Relaxed structures: Fm-3m TiN(100) on Fm-3m ZrC(100)

5 cells of TiN(100) on 4 of ZrC(100), with [031] along [011]; the film is strained by −0.6% and −0.6% in the plane and +0.4% along its normal. The learned potential PET-MAD placed the film on the substrate, for up to three pairs of terminations. DFT then relaxed up to 6 Å on each side of the interface, with the rest of the substrate held and the rest of the film rigid, and the same atoms of each slab alone.

The interface (20 C, 30 N, 30 Ti and 20 Zr atoms), relaxed in r2SCAN+rVV10:
100
Lattice="6.6543 0 0 0 6.6543 0 0 0 35.84" pbc="T T F"
C 1.662 1.66 6.598
C 4.989 1.66 6.598
C 1.662 4.987 6.598
C 4.989 4.987 6.598
Zr 3.324 3.326 6.674
Zr 6.652 3.326 6.674
Zr 3.324 6.653 6.674
Zr 6.652 6.653 6.674
C 3.324 3.325 8.928
C 6.651 3.325 8.928
C 3.324 6.652 8.928
C 6.651 6.652 8.928
Zr 1.662 1.665 8.966
Zr 4.989 1.665 8.966
Zr 1.662 4.992 8.966
Zr 4.989 4.992 8.966
Zr 0 0 11.287
Zr 3.327 0 11.287
C 1.664 1.664 11.287
C 4.991 1.664 11.287
Zr 0 3.327 11.287
Zr 3.327 3.327 11.287
C 1.664 4.991 11.287
C 4.991 4.991 11.287
Zr 1.662 1.657 13.612
Zr 4.984 1.658 13.615
Zr 1.666 4.99 13.616
Zr 4.988 4.992 13.603
C 3.325 0.01 13.665
C 3.312 3.323 13.665
C 6.652 3.31 13.665
C 0.012 6.65 13.665
Zr 3.396 0.046 15.92
Zr 6.577 3.267 15.887
Zr 3.271 3.388 15.9
C 4.995 4.989 15.941
Zr 0.048 6.567 15.904
C 4.97 1.672 15.992
C 1.673 4.984 15.992
C 1.643 1.646 16.141
Ti 1.608 1.595 18.229
N 3.557 0.842 18.577
N 6.299 2.282 18.611
N 2.314 3.528 18.599
N 0.874 6.268 18.592
Ti 5.538 0.235 18.722
Ti 4.327 2.864 18.71
Ti 0.27 4.287 18.735
Ti 2.894 5.502 18.7
N 4.92 4.883 18.763
N 5.574 0.238 20.731
Ti 3.544 0.892 20.739
N 1.596 1.565 20.726
Ti 6.3 2.23 20.745
N 4.269 2.883 20.728
Ti 2.267 3.514 20.742
N 0.269 4.237 20.735
N 2.915 5.542 20.724
Ti 0.929 6.27 20.744
Ti 4.913 4.888 20.78
Ti 5.589 0.237 22.831
Ti 4.252 2.886 22.829
Ti 0.269 4.221 22.832
Ti 2.918 5.558 22.828
N 3.587 0.899 22.872
Ti 1.593 1.562 22.877
N 6.254 2.224 22.877
N 2.256 3.555 22.875
N 4.92 4.889 22.897
N 0.931 6.222 22.875
N 5.588 0.232 24.963
Ti 3.589 0.898 24.994
N 1.595 1.563 24.963
Ti 6.251 2.228 24.994
N 4.257 2.893 24.963
Ti 2.258 3.559 24.994
N 0.264 4.224 24.963
Ti 4.92 4.89 24.994
N 2.926 5.555 24.963
Ti 0.927 6.221 24.994
Ti 5.585 0.23 27.078
N 3.591 0.896 27.098
Ti 1.593 1.561 27.078
N 6.252 2.227 27.098
Ti 4.254 2.892 27.078
N 2.26 3.558 27.098
Ti 0.262 4.223 27.078
N 4.921 4.889 27.098
Ti 2.924 5.554 27.078
N 0.929 6.22 27.098
Ti 3.591 0.895 29.084
Ti 6.253 2.226 29.084
Ti 2.26 3.557 29.084
Ti 4.922 4.888 29.084
Ti 0.929 6.219 29.084
N 5.589 0.232 29.273
N 1.596 1.563 29.273
N 4.258 2.894 29.273
N 0.265 4.225 29.273
N 2.927 5.556 29.273

The strained slab of Fm-3m TiN(100) alone (30 N and 30 Ti atoms), relaxed in r2SCAN+rVV10:
60
Lattice="6.6543 0 0 0 6.6543 0 0 0 24" pbc="T T F"
N 3.579 0.877 6.659
N 6.24 2.208 6.659
N 2.248 3.539 6.659
N 4.909 4.87 6.659
N 0.917 6.201 6.659
Ti 5.575 0.212 6.839
Ti 1.582 1.542 6.839
Ti 4.244 2.873 6.839
Ti 0.252 4.204 6.839
Ti 2.913 5.535 6.839
N 5.575 0.212 8.815
N 1.582 1.543 8.814
N 4.244 2.874 8.815
N 0.252 4.205 8.815
N 2.913 5.535 8.814
Ti 3.579 0.877 8.852
Ti 6.24 2.208 8.852
Ti 2.248 3.539 8.852
Ti 4.91 4.87 8.852
Ti 0.917 6.201 8.852
Ti 5.575 0.212 10.906
Ti 1.583 1.543 10.905
Ti 4.245 2.873 10.905
Ti 0.252 4.204 10.906
Ti 2.914 5.535 10.905
N 3.579 0.877 10.97
N 6.241 2.208 10.97
N 2.248 3.539 10.97
N 4.91 4.87 10.97
N 0.917 6.201 10.97
N 5.577 0.212 13.047
N 1.584 1.543 13.047
N 4.246 2.874 13.047
N 0.253 4.205 13.047
N 2.915 5.536 13.047
Ti 3.578 0.878 13.078
Ti 6.24 2.209 13.078
Ti 2.247 3.54 13.078
Ti 4.909 4.871 13.078
Ti 0.916 6.201 13.078
Ti 5.574 0.211 15.161
N 3.58 0.876 15.181
Ti 1.582 1.541 15.161
N 6.241 2.207 15.181
Ti 4.243 2.872 15.161
N 2.249 3.538 15.181
Ti 0.251 4.203 15.161
N 4.91 4.869 15.181
Ti 2.913 5.534 15.161
N 0.918 6.2 15.181
Ti 3.58 0.876 17.167
Ti 6.242 2.206 17.167
Ti 2.249 3.537 17.167
Ti 4.911 4.868 17.167
Ti 0.918 6.199 17.167
N 5.578 0.213 17.356
N 1.585 1.543 17.356
N 4.247 2.874 17.356
N 0.254 4.205 17.356
N 2.916 5.536 17.356
